Relaxed surfaces of ZnCu2S6 (Pnnm)

Miller indices refer to the conventional cell with roughly a = 4.7 Å, b = 5.8 Å, c = 10.7 Å. A slab's termination, or an adsorbate's site, needn't be the most stable one. Unless it was free, the lattice is the bulk crystal's, which may come from another functional.

A (010) slab (8 Cu, 24 S and 4 Zn atoms), relaxed in r2SCAN+rVV10:
36
Lattice="4.7255 0 0 0 10.8279 0 0 0 24.1901" pbc="T T F"
S 1.438 1.886 6.952
S 1.438 8.942 6.952
S 1.387 5.414 7.055
Zn 0.158 0 7.832
Cu 0.022 3.591 7.788
Cu 0.022 7.237 7.788
S 3.142 1.878 8.124
S 3.189 5.414 8.052
S 3.142 8.95 8.124
S 0.851 3.566 10.013
S 0.851 7.261 10.013
S 0.895 0 10.096
Cu 2.395 1.845 10.585
Zn 2.395 5.414 10.612
Cu 2.395 8.983 10.585
S 3.853 0 11.134
S 3.933 3.553 11.236
S 3.933 7.274 11.236
S 1.57 1.86 12.954
S 1.57 8.967 12.954
S 1.49 5.414 13.056
Zn 0.033 0 13.579
Cu 0.032 3.569 13.605
Cu 0.032 7.259 13.605
S 3.258 5.414 14.094
S 3.214 1.847 14.177
S 3.214 8.98 14.177
S 0.827 0 16.138
S 0.779 3.536 16.066
S 0.779 7.292 16.066
Cu 2.385 1.823 16.402
Zn 2.52 5.414 16.358
Cu 2.385 9.005 16.402
S 3.75 0 17.135
S 3.801 3.528 17.238
S 3.801 7.3 17.238

A (103) slab (16 Cu, 48 S and 8 Zn atoms), relaxed in r2SCAN+rVV10:
72
Lattice="5.8577 0 0 0 17.8386 0 0 0 23.794" pbc="T T F"
S 5.17 4.242 6.976
S 3.508 7.296 7.025
S 3.616 13.161 6.976
S 5.278 16.216 7.025
S 3.579 1.319 7.112
S 5.208 10.239 7.112
Cu 5.76 0.586 7.739
Cu 3 3.516 7.695
Cu 3.027 9.505 7.739
Cu 5.786 12.436 7.695
Zn 5.697 6.457 7.774
Zn 3.089 15.376 7.774
S 0.644 2.923 7.874
S 2.285 11.842 7.874
S 2.284 0.032 8.028
S 2.331 5.912 8.009
S 0.645 8.951 8.028
S 0.598 14.831 8.009
S 5.204 0.473 10.014
S 3.512 3.519 9.991
S 3.582 9.393 10.014
S 5.274 12.438 9.991
S 5.196 6.497 10.091
S 3.591 15.417 10.091
Zn 0.051 2.847 10.338
Zn 2.878 11.766 10.338
Cu 2.875 5.83 10.418
Cu 0.059 8.771 10.405
Cu 0.054 14.75 10.418
Cu 2.87 17.69 10.405
S 2.301 8.107 10.94
S 0.628 17.026 10.94
S 2.371 2.145 10.982
S 0.627 5.182 10.983
S 0.558 11.064 10.982
S 2.302 14.101 10.983
S 3.556 5.616 12.811
S 5.3 8.654 12.812
S 5.231 14.536 12.811
S 3.487 17.573 12.812
S 5.23 2.691 12.854
S 3.557 11.61 12.854
Cu 2.988 2.027 13.389
Cu 5.803 4.968 13.376
Cu 5.799 10.946 13.389
Cu 2.983 13.887 13.376
Zn 2.98 7.951 13.456
Zn 5.807 16.871 13.456
S 2.267 4.301 13.703
S 0.662 13.22 13.703
S 0.653 1.406 13.78
S 0.584 7.279 13.803
S 2.276 10.325 13.78
S 2.345 16.199 13.803
S 3.574 1.847 15.766
S 5.26 4.886 15.785
S 5.212 10.766 15.766
S 3.527 13.806 15.785
S 3.573 7.875 15.92
S 5.214 16.794 15.92
Zn 2.769 4.341 16.02
Zn 0.16 13.261 16.02
Cu 0.098 1.293 16.055
Cu 0.071 7.282 16.099
Cu 2.831 10.212 16.055
Cu 2.858 16.201 16.099
S 2.279 0.56 16.682
S 0.65 9.479 16.682
S 0.579 3.502 16.769
S 2.242 6.556 16.818
S 2.349 12.421 16.769
S 0.687 15.476 16.818

A (102) slab (12 Cu, 36 S and 6 Zn atoms), relaxed in r2SCAN+rVV10:
54
Lattice="5.8577 0 0 0 14.3724 0 0 0 25.3723" pbc="T T F"
S 5.137 0.085 7.017
S 3.507 11.512 7.445
Cu 3.154 13.676 7.902
S 5.186 8.767 8.176
S 0.643 13.514 8.193
Zn 5.726 11.101 8.45
S 3.558 5.994 8.758
S 2.34 10.483 8.808
Cu 3.003 8.218 9.01
S 5.261 3.134 9.206
S 0.633 7.67 9.337
Cu 5.727 5.41 9.566
S 3.558 0.181 9.939
S 2.263 4.95 9.946
Zn 3.041 2.607 10.163
S 0.585 2.015 10.461
Cu 0.075 13.983 10.485
S 5.181 11.648 10.701
Cu 2.88 11.076 11.156
S 2.309 13.465 11.153
S 3.515 8.682 11.29
S 5.191 5.746 11.841
Zn 0.048 8.127 11.766
S 0.634 10.568 11.846
Cu 2.915 5.239 12.419
S 3.588 2.964 12.452
S 2.377 7.545 12.555
S 5.305 0.03 12.817
S 0.66 4.611 12.921
Cu 5.844 2.336 12.953
S 2.262 1.83 13.531
S 3.562 11.38 13.526
Zn 2.977 13.82 13.607
S 0.586 13.266 14.082
S 5.238 8.482 14.219
Cu 5.809 10.872 14.217
S 2.252 10.3 14.671
S 3.514 5.56 14.911
Cu 3.003 7.965 14.887
Zn 0.112 4.968 15.209
S 5.192 2.626 15.426
S 0.629 7.394 15.434
Cu 2.798 2.165 15.806
S 3.562 14.278 16.035
S 2.332 4.441 16.167
Cu 0.074 13.73 16.363
S 0.63 1.582 16.614
S 5.269 11.465 16.564
Zn 2.798 10.847 16.922
S 3.572 8.434 17.179
S 2.257 13.181 17.197
Cu 0.225 8.271 17.471
S 0.578 10.436 17.927
S 2.208 7.49 18.356

A (100) slab (12 Cu, 36 S and 6 Zn atoms), relaxed in r2SCAN+rVV10:
54
Lattice="5.8577 0 0 0 10.8279 0 0 0 32.3839" pbc="T T F"
S 3.53 0 7.229
Zn 5.485 0 8.521
S 2.332 0 8.899
S 5.176 2.033 9.51
S 5.176 8.795 9.51
Cu 2.979 1.742 10.468
Cu 2.979 9.086 10.468
S 0.662 1.992 11.092
S 0.662 8.836 11.092
S 3.583 3.549 11.798
S 3.583 7.279 11.798
S 3.575 0 11.971
Zn 0.108 0 12.619
Cu 5.799 3.464 12.762
Cu 5.799 7.364 12.762
S 2.311 3.554 13.378
S 2.311 7.274 13.378
S 2.396 0 13.636
S 5.331 5.414 13.926
S 5.239 1.769 14.305
S 5.239 9.059 14.305
Zn 2.933 5.414 14.908
Cu 2.936 1.833 15.053
Cu 2.936 8.995 15.053
S 0.567 5.414 15.678
S 0.66 1.831 15.896
S 0.66 8.997 15.896
S 3.589 3.583 16.488
S 3.589 7.245 16.488
S 3.496 0 16.706
Cu 0.008 3.581 17.331
Cu 0.008 7.247 17.331
Zn 0.004 0 17.476
S 2.31 3.645 18.079
S 2.31 7.183 18.079
S 2.402 0 18.458
S 5.325 5.414 18.748
S 5.24 1.86 19.006
S 5.24 8.968 19.006
Cu 2.87 1.95 19.622
Cu 2.87 8.878 19.622
Zn 3.037 5.414 19.765
S 0.647 5.414 20.413
S 0.655 1.865 20.586
S 0.655 8.963 20.586
S 3.591 3.422 21.292
S 3.591 7.406 21.292
Cu 0.05 3.672 21.916
Cu 0.05 7.156 21.916
S 2.247 3.381 22.874
S 2.247 7.447 22.874
S 5.261 5.414 23.485
Zn 2.556 5.414 23.863
S 0.601 5.414 25.155
